Relaxed structures: amorphous Ge13Te45Se42

A learned potential made each cell by melting and quenching, and DFT then relaxed it at 0 K.

A cell of the glass, with its volume free (13 Ge, 42 Se and 45 Te atoms), relaxed in r2SCAN+rVV10:
100
Lattice="14.9631 0 0 0 14.9631 0 0 0 14.9631" pbc="T T T"
Ge 2.507 14.645 0.041
Se 3.048 5.143 0.2
Te 7.926 9.908 0.441
Te 5.328 11.052 0.713
Se 14.569 6.925 0.829
Te 9.342 3.538 0.933
Se 0.364 14.576 1.062
Se 14.684 10.743 1.318
Te 3.749 9.007 1.49
Ge 11.392 0.423 1.551
Se 12.964 2.256 1.588
Ge 9.702 7.184 1.618
Se 4.271 14.668 1.619
Ge 4.619 2.072 1.681
Te 2.498 3.5 2.143
Se 7.409 7.804 2.054
Te 11.404 9.098 2.135
Te 9.352 11.281 2.48
Se 12.449 13.514 2.615
Te 9.274 1.222 2.846
Te 10.334 5.115 3.053
Te 7.167 13.199 3.171
Se 6.171 2.543 3.43
Se 14.482 5.012 3.974
Te 2.558 12.408 4.146
Te 13.829 0.007 4.185
Te 7.094 5.629 4.213
Se 1.652 8.45 4.431
Te 4.261 8.851 4.381
Se 9.078 14.055 4.605
Te 4.344 6.09 4.721
Te 2.632 1.413 4.868
Te 11.207 7.686 4.927
Se 6.432 11.417 4.891
Te 13.985 7.214 5.121
Te 5.286 0.914 5.234
Te 0.793 10.732 5.343
Te 7.937 7.843 5.664
Te 11.848 0.383 6.111
Te 11.607 3.221 6.2
Te 14.658 3.428 6.15
Te 4.487 12.368 6.242
Se 2.391 3.529 6.294
Te 10.216 11.258 6.9
Te 8.588 2.956 7.016
Se 11.329 5.992 7.133
Se 14.249 12.904 7.662
Se 13.218 9.225 7.902
Se 6.243 3.674 8.046
Se 7.534 6.889 7.981
Ge 9.282 5.236 8.077
Ge 13.4 0.036 8.324
Te 0.191 6.084 8.332
Te 8.919 13.249 8.432
Se 3.699 8.028 8.6
Se 4.885 0.115 8.652
Te 2.362 1.114 8.758
Se 14.592 2.008 8.753
Se 6.97 10.007 8.838
Se 6.486 12.357 8.824
Te 0.645 8.824 8.867
Te 1.673 12.127 8.996
Te 11.926 11.078 9.146
Ge 6.081 1.88 9.573
Te 4.105 5.689 9.557
Se 11.751 14.746 9.999
Ge 4.94 9.524 10.073
Te 8.464 1.052 10.252
Te 12.026 4.126 10.434
Se 9.575 4.975 10.435
Te 1.561 4.907 10.461
Se 3.864 11.515 10.596
Se 10.514 9.523 10.705
Te 1.661 14.294 10.725
Se 5.16 3.195 11.355
Te 7.596 7.33 11.421
Te 14.523 10.85 11.596
Te 11.943 1.79 11.809
Se 5.463 8.602 12.195
Ge 7.727 14.556 12.336
Se 1.74 7.023 12.403
Te 7.855 11.939 12.45
Se 5.346 14.386 12.502
Te 10.462 11.112 12.686
Se 13.346 9.014 12.944
Ge 4.72 1.622 13.046
Se 13.761 12.897 13.006
Se 14.698 3.772 13.441
Se 2.405 1.528 13.511
Te 7.889 5.635 13.575
Se 2.215 9.064 13.834
Se 2.54 12.469 14.023
Ge 0.926 5.64 14.232
Se 10.038 6.85 14.249
Se 8.514 0.459 14.443
Se 10.734 14.497 14.362
Te 12.241 3.697 14.566
Ge 0.008 8.981 14.695
Se 5.964 2.668 14.786
Ge 0.281 12.526 14.822

A cell of the glass, with its volume free (13 Ge, 42 Se and 45 Te atoms), relaxed in r2SCAN+rVV10:
100
Lattice="14.9655 0 0 0 14.9655 0 0 0 14.9655" pbc="T T T"
Te 10.729 1.896 0.142
Se 8.368 0.749 0.199
Ge 10.276 9.385 0.413
Te 4.637 0.609 0.618
Se 8.04 8.559 0.589
Se 10.798 11.58 1.083
Ge 0.63 14.862 1.105
Te 14.524 8.806 1.51
Se 13.275 14.362 1.453
Se 1.106 2.114 1.88
Se 13.127 4.733 1.919
Te 8.475 12.523 1.88
Se 1.955 13.052 1.859
Se 9.048 4.773 2.03
Se 11.313 7.892 1.972
Se 1.951 5.71 2.211
Ge 9.1 7.163 2.2
Ge 14.685 6.416 2.523
Se 4.886 8.253 2.557
Te 5.771 14.028 2.975
Se 1.268 9.546 3.247
Ge 2.749 7.637 3.356
Te 4.851 10.636 3.515
Se 5.636 4.493 3.762
Se 10.452 14.38 3.805
Ge 0.04 2.022 4.056
Ge 7.934 5.01 4.132
Se 12.326 10.808 4.09
Te 12.478 2.672 4.25
Se 8.355 11.291 4.157
Te 7.239 0.902 4.415
Se 8.224 7.36 4.404
Te 2.742 14.36 4.543
Se 14.04 6.586 4.808
Ge 10.491 12.182 4.757
Se 0.179 14.722 4.811
Te 5.331 2.623 5.471
Se 1.472 3.253 5.557
Se 2.947 6.936 5.635
Se 9.105 3.694 5.694
Te 11.863 0.46 5.766
Ge 0.958 5.584 5.857
Te 4.896 10.169 6.229
Ge 12.806 10.829 6.415
Se 3.455 0.481 6.79
Te 1.44 9.822 6.816
Se 14.898 11.888 6.88
Te 7.568 9.933 7.055
Se 11.041 12.324 7.087
Te 8.873 0.114 7.396
Te 7.675 4.873 7.516
Se 12.609 8.68 7.463
Se 9.279 6.794 7.912
Se 0.601 5.993 8.147
Te 14.464 0.619 8.419
Te 2.907 13.568 8.459
Te 13.307 4.404 8.592
Te 6.73 14.021 8.782
Te 2.999 4.167 8.855
Te 4.733 6.303 8.891
Te 2.918 10.24 9.214
Te 7.29 11.368 9.375
Te 4.99 2.102 9.482
Se 10.844 3.216 9.532
Te 10.419 0.653 9.676
Te 12.939 9.586 9.812
Se 10.532 10.54 9.917
Te 10.705 6.129 9.975
Te 12.834 14.035 10.004
Te 14.833 2.722 10.136
Se 1.651 8.485 10.578
Te 0.854 12.864 10.733
Te 3.411 0.228 10.779
Te 8.244 5.851 11.37
Se 7.581 8.319 11.653
Se 14.694 5.926 11.77
Te 4.881 6.209 11.754
Ge 9.563 9.631 11.89
Ge 3.432 8.391 12.211
Te 4.539 10.695 12.213
Se 5.817 2.822 12.548
Te 7.897 0.265 12.689
Te 0.241 11.049 12.728
Te 9.815 13.256 12.691
Se 11.803 0.829 13.005
Se 8.249 11.244 13.058
Te 12.397 5.445 13.182
Se 12.91 12 13.238
Se 3.712 2.114 13.337
Te 1.63 5.583 13.324
Se 11.279 8.763 13.274
Te 9.494 4.216 13.455
Se 0.647 0.001 13.661
Ge 13.374 14.238 14.052
Se 2.241 7.903 14.215
Se 5.138 13.525 14.228
Te 13.707 3.541 14.721
Te 3.083 11.899 14.658
Te 6.776 3.798 14.846
Te 5.37 6.088 14.913

A cell of the glass, with its volume free (13 Ge, 42 Se and 45 Te atoms), relaxed in r2SCAN+rVV10:
100
Lattice="14.933 0 0 0 14.933 0 0 0 14.933" pbc="T T T"
Te 11.54 14.142 0.003
Te 11.425 2.07 0.164
Se 3.168 7.895 0.398
Se 7.59 12.782 0.375
Te 3.621 12.363 0.572
Te 14.658 1.803 0.67
Se 12.636 6.125 0.771
Te 11.69 10.959 1.145
Te 14.398 11.545 1.311
Te 2.221 1.167 1.844
Se 8.83 9.183 1.784
Se 5.012 10.162 1.872
Ge 7.17 10.944 1.909
Te 9.582 0.81 2.035
Te 4.181 3.994 2.091
Ge 6.212 5.714 2.115
Te 1.501 9 2.145
Se 8.297 4.605 2.423
Te 14.707 6.016 2.449
Te 6.786 0.527 2.52
Te 14.091 3.348 2.895
Se 4.666 13.88 3.307
Se 14.542 10.708 3.809
Se 6.371 7.247 3.926
Se 10.644 7.226 3.897
Se 7.973 11.696 4.021
Se 2.906 8.005 4.081
Ge 8.519 6.178 4.193
Te 11.372 13.216 4.18
Te 2.103 5.64 4.526
Te 0.903 12.893 4.633
Te 13.38 0.137 4.733
Se 7.05 1.591 4.847
Ge 5.972 12.686 4.872
Te 11.173 2.128 5.146
Se 5.427 3.337 5.165
Te 2.57 0.561 5.77
Se 4.473 11.111 5.819
Te 0.493 2.498 5.86
Se 12.513 4.129 6.007
Te 11.482 7.737 6.308
Se 8.823 5.23 6.35
Se 0.563 6.095 6.62
Se 7.393 8.512 6.702
Te 12.015 12.138 6.675
Te 10.127 10.109 6.842
Te 6.855 14.218 6.792
Ge 6.752 4.255 6.914
Te 14.481 9.872 6.972
Ge 6.039 10.371 7.414
Te 1.118 12.061 7.561
Te 1.646 8.048 7.755
Se 4.995 5.58 7.855
Te 10.799 0.477 8.007
Se 7.543 12.049 8.127
Se 2.478 0.076 8.308
Se 7.385 2.504 8.407
Ge 6.302 7.432 8.517
Te 0.084 2.103 8.634
Te 12.983 4.065 8.564
Te 10.013 2.959 8.905
Te 4.406 1.654 9.204
Se 4.909 9.251 9.198
Te 13.042 8.189 9.421
Se 8.12 6.763 9.899
Se 11.582 10.22 9.94
Te 2.072 5.416 10.036
Se 1.197 10.81 10.126
Se 10.899 14.039 10.26
Se 4.574 12.638 10.544
Se 8.749 13.68 11.017
Te 3.017 3.014 11.126
Te 7.085 4.767 11.065
Te 14.008 14.495 11.101
Se 11.51 6.866 11.18
Ge 2.356 12.344 11.39
Se 1.608 14.64 11.383
Te 3.61 7.051 11.594
Se 12.803 5.06 11.899
Te 12.613 11.215 12.065
Se 5.391 13.972 12.297
Te 8.085 0.889 12.424
Te 10.271 2.477 12.471
Te 8.43 9.943 12.737
Se 5.856 10.131 12.763
Se 14.862 8.147 13.154
Ge 7.527 5.333 13.527
Se 2.19 11.269 13.534
Ge 1.947 6.966 13.573
Ge 13.969 6.037 13.772
Te 11.652 9.273 13.833
Se 1.067 4.751 13.934
Ge 5.776 12.203 13.903
Te 14.075 13.91 13.875
Se 9.652 6.219 14.146
Te 4.332 3.801 14.276
Se 6.84 3.192 14.374
Ge 8.364 8.185 14.631
Se 6.184 6.99 14.743
Se 3.518 0.143 14.867

A cell of the glass, with its volume free (13 Ge, 42 Se and 45 Te atoms), relaxed in r2SCAN+rVV10:
100
Lattice="14.8845 0 0 0 14.8845 0 0 0 14.8845" pbc="T T T"
Se 10.692 1.214 0.077
Te 9.462 8.774 0.092
Ge 13.54 3.995 0.28
Te 5.165 10.777 0.33
Te 1.233 11.922 0.4
Te 8.612 2.733 0.518
Se 11.642 5.312 0.806
Te 0.75 5.452 0.89
Se 8.061 6.651 0.898
Se 13.453 8.88 1.175
Ge 12.332 10.983 1.167
Se 13.774 1.961 1.427
Te 4.579 7.094 1.523
Se 7.038 12.166 1.64
Se 14.03 12.633 1.7
Se 5.351 3.06 1.769
Se 3.138 10.726 1.915
Ge 8.661 10.431 2.025
Te 1.316 2.441 2.251
Se 10.741 11.344 2.921
Se 1.395 0.01 2.995
Ge 5.221 5.076 3.041
Ge 11.524 5.14 3.151
Ge 8.361 7.025 3.181
Te 8.893 14.824 3.504
Te 5.136 1.276 3.591
Ge 3.001 7.227 3.611
Se 0.687 7.795 3.744
Se 10.114 3.35 3.835
Se 7.608 9.191 3.765
Se 10.646 7.212 3.894
Se 13.5 4.577 4.361
Se 12.543 0.507 4.478
Se 3.316 4.993 4.475
Se 7.106 5.469 4.472
Se 7.362 1.52 4.773
Se 1.195 11.189 4.837
Se 4.253 8.808 4.897
Te 5.76 12.653 5.021
Se 8.338 12.801 4.976
Ge 12.062 2.77 5.058
Te 0.148 0.023 5.278
Te 2.482 13.041 6.034
Ge 2.332 9.505 6.114
Te 0.74 7.484 6.36
Te 11.803 13.231 6.553
Se 8.925 7.946 6.678
Te 5.56 3.404 7.444
Se 4.613 5.75 7.431
Se 11.808 2.826 7.457
Te 1.32 3.869 7.557
Te 9.508 3.859 7.71
Te 9.384 14.548 7.658
Te 5.634 13.079 7.814
Te 3.134 1.962 8.039
Te 11.182 10.842 8.002
Te 7.088 8.976 8.158
Se 6.666 0.392 8.434
Te 10.191 6.46 8.382
Te 8.3 11.575 8.351
Te 3.166 10.334 8.45
Te 0.937 12.793 8.577
Te 13.835 14.785 8.637
Se 13.293 5.717 9.322
Te 1.804 8.062 9.48
Se 14.475 9.465 9.756
Te 4.474 6.343 9.952
Te 7.271 6.276 9.967
Te 0.732 4.912 10.185
Se 0.185 1.448 10.324
Te 9.918 14.406 10.473
Ge 13.246 7.698 10.709
Se 3.619 14.45 10.735
Te 11.537 11.132 10.794
Se 10.832 1.906 10.878
Se 11.015 8.619 10.893
Se 5.616 9.509 11.336
Te 4.184 3.173 11.397
Te 6.111 12.242 11.44
Te 0.296 12.29 11.552
Te 3.131 12.16 12.003
Se 7.868 7.501 12.124
Ge 0.22 14.858 12.159
Te 7.094 0.097 12.47
Te 9.752 5.716 12.476
Ge 3.629 0.957 12.649
Se 13.222 3.645 12.822
Te 3.552 9.158 12.84
Te 8.041 3.539 12.903
Se 13.904 7.025 12.854
Se 7.944 11.194 12.904
Ge 11.943 1.649 12.962
Se 12.973 14.426 13.146
Te 2.033 5.875 13.374
Te 4.568 4.787 13.616
Te 9.168 13.375 13.713
Se 1.583 0.888 13.881
Te 14.862 9.341 13.99
Se 11.095 11.137 14.023
Se 5.225 0.254 14.27

A cell of the glass, with its volume free (13 Ge, 42 Se and 45 Te atoms), relaxed in r2SCAN+rVV10:
100
Lattice="14.8473 0 0 0 14.8473 0 0 0 14.8473" pbc="T T T"
Se 4.513 12.768 0.319
Se 2.815 1.249 0.537
Te 12.712 10.963 0.699
Ge 9.195 4.515 0.836
Se 7.086 5.63 0.807
Te 4.466 7.954 1.061
Se 9 2.169 1.194
Te 13.77 0.188 1.264
Te 9.174 13.761 1.421
Te 14.558 9.106 1.655
Te 10.189 9.42 1.738
Te 1.099 5.064 1.869
Se 12.755 2.538 2.115
Te 11.861 7.19 2.102
Ge 5.642 13.049 2.307
Se 7.761 11.887 2.424
Se 6.357 0.454 2.761
Se 9.963 5.576 2.805
Te 2.275 11.62 2.882
Ge 10.61 1.919 2.972
Se 6.978 8.933 3.295
Te 4.449 3.74 3.534
Te 3.265 7.529 3.517
Se 10.636 14.459 3.522
Te 13.774 5.013 3.676
Te 4.153 1.007 4.031
Se 10.515 10.566 4.008
Te 13.776 12.61 4.149
Se 4.33 12.363 4.206
Te 0.622 14.745 4.64
Se 9.786 3.236 4.784
Ge 8.49 9.665 4.975
Te 14.058 7.362 5.185
Te 5.039 8.913 5.228
Te 0.835 10.693 5.265
Te 7.307 13.38 5.344
Te 1.037 3.547 5.534
Te 6.126 4.488 5.531
Se 8.958 7.435 5.633
Te 1.613 6.412 6.411
Te 9.339 1.512 6.713
Se 7.451 11.04 6.651
Te 5.699 0.333 6.848
Te 12.271 12.545 6.754
Te 13.609 2.158 7.096
Te 2.672 9.104 7.175
Te 12.164 4.608 7.34
Se 10.572 7.583 7.327
Te 1.245 14.553 7.341
Te 13.639 10.283 7.457
Te 2.944 2.689 7.581
Te 4.363 5.094 7.651
Te 3.589 13.017 7.987
Se 8.073 4.864 8.257
Ge 10.014 3.444 8.386
Te 7.592 14.531 8.927
Se 12.167 0.877 9.001
Ge 8.944 6.945 8.966
Se 7.031 8.332 9.066
Te 0.375 5.053 9.312
Se 13.275 6.923 9.327
Se 10.056 10.439 9.283
Te 2.155 11.079 9.527
Te 11.125 12.775 9.542
Se 6.242 11.822 10.18
Ge 7.939 10.154 10.373
Se 1.23 0.713 10.526
Se 2.121 6.23 10.473
Se 13.677 12.582 10.619
Ge 13.737 1.416 10.696
Se 10.065 2.876 10.734
Te 13.7 8.923 10.758
Se 10.132 6.849 10.988
Te 6.851 1.183 11.116
Se 13.973 3.711 11.279
Te 1.486 13.239 11.567
Se 6.84 5.118 11.746
Te 4.468 10.678 11.733
Se 4.579 14.789 11.702
Ge 9.202 4.849 11.85
Se 3.188 3.463 12.17
Te 9.2 14.024 12.311
Se 12.583 0.809 12.727
Se 8.337 9.641 12.67
Ge 12.954 13.284 12.78
Se 1.745 8.443 12.919
Se 12.711 8.035 12.958
Se 10.935 12.152 13.252
Ge 4.048 1.604 13.381
Se 10.572 4.941 13.811
Se 3.702 5.079 13.825
Ge 6.017 4.507 13.883
Te 6.433 10.895 13.913
Se 7.32 13.445 13.884
Ge 14.696 7.774 14.213
Te 0.462 1.561 14.293
Se 6.21 2.157 14.257
Se 14.598 12.621 14.422
Se 14.703 5.4 14.547
Te 2.947 9.895 14.622

A cell of the glass, with its volume free (13 Ge, 42 Se and 45 Te atoms), relaxed in r2SCAN+rVV10:
100
Lattice="14.8281 0 0 0 14.8281 0 0 0 14.8281" pbc="T T T"
Te 14.346 14.699 0.132
Ge 2.484 5.772 0.162
Te 6.363 10.936 0.448
Se 4.569 6.83 0.558
Te 9.076 10.254 0.647
Te 9.895 13.935 0.631
Se 13.455 4.054 0.839
Se 9.432 1.598 1.069
Se 13.464 9.116 1.176
Se 2.392 10 1.235
Se 0.662 3.126 1.724
Te 2.125 14.117 1.712
Te 4.298 2.285 2.263
Se 1.527 5.216 2.297
Se 13.363 0.516 2.419
Te 10.009 5.713 2.421
Te 6.473 4.034 2.526
Ge 11.541 13.855 2.704
Se 7.055 14.08 2.833
Te 5.619 10.125 3.02
Se 9.189 11.254 2.986
Se 14.525 8.198 3.131
Ge 8.63 1.032 3.227
Te 7.083 7.792 3.185
Se 11.086 7.845 3.319
Ge 1.116 10.086 3.288
Te 12.059 4.175 3.621
Se 12.209 11.693 3.572
Se 3.729 12.82 3.652
Ge 9.164 9.095 4.014
Te 14.651 12.169 4.215
Se 7.775 2.909 4.398
Se 10.455 0.19 4.533
Se 4.084 6.393 4.533
Te 3.757 1.916 4.899
Te 5.491 14.155 4.858
Se 14.37 2.459 5.086
Se 2.669 9.865 5.108
Te 2.066 7.444 5.682
Te 1.596 3.864 5.788
Se 11.16 4.855 5.937
Te 9.46 12.071 6.226
Se 9.688 9.545 6.294
Se 7.617 5.772 6.396
Ge 5.462 6.83 6.461
Te 12.525 6.934 6.632
Te 1.522 14.438 6.59
Se 5.608 9.114 6.99
Te 13.491 14.214 7.386
Te 13.225 2.216 7.464
Te 9.46 2.364 7.48
Se 7.411 12.538 7.732
Te 14.473 9.559 7.779
Te 2.454 12.265 8.024
Se 6.981 2.146 8.052
Se 4.448 5.391 8.111
Ge 6.658 4.526 8.179
Te 1.886 2.255 8.344
Se 13.219 5.859 8.847
Se 11.136 14.282 8.908
Te 7.066 8.761 9.345
Te 14.27 11.844 9.436
Se 10.387 10.461 9.502
Ge 8.079 11.175 9.585
Te 0.887 8.006 9.663
Se 1.538 4.352 9.846
Te 10.54 3.41 9.938
Te 3.411 9.249 9.898
Ge 11.731 12.337 10.128
Te 3.693 13.58 10.091
Se 7.816 5.208 10.179
Te 11.33 6.978 10.286
Te 12.715 1.525 10.558
Se 4.922 2.749 10.822
Te 1.874 0.759 11.065
Te 8.93 1.422 11.359
Ge 7.157 3.309 11.472
Se 4.271 6.323 11.48
Se 14.667 14.175 11.543
Te 14.659 3.376 11.64
Te 6.461 14.508 11.787
Te 8.824 8.875 11.928
Te 7.771 11.914 12.114
Se 12.879 7.121 12.283
Te 3.955 10.012 12.529
Se 11.813 12.727 12.464
Ge 4.575 4.29 12.631
Te 12.541 10.184 12.694
Se 0.254 10.524 12.823
Ge 5.094 7.73 13.195
Se 10.634 4.158 13.363
Se 1.098 7.076 13.594
Se 7.44 7.466 13.582
Se 6.692 3.965 13.704
Te 12.695 2.299 13.873
Se 2.693 3.64 13.909
Te 5.765 0.234 14.382
Te 11.359 6.345 14.365
Te 3.614 13.257 14.444
Ge 0.636 9.156 14.722
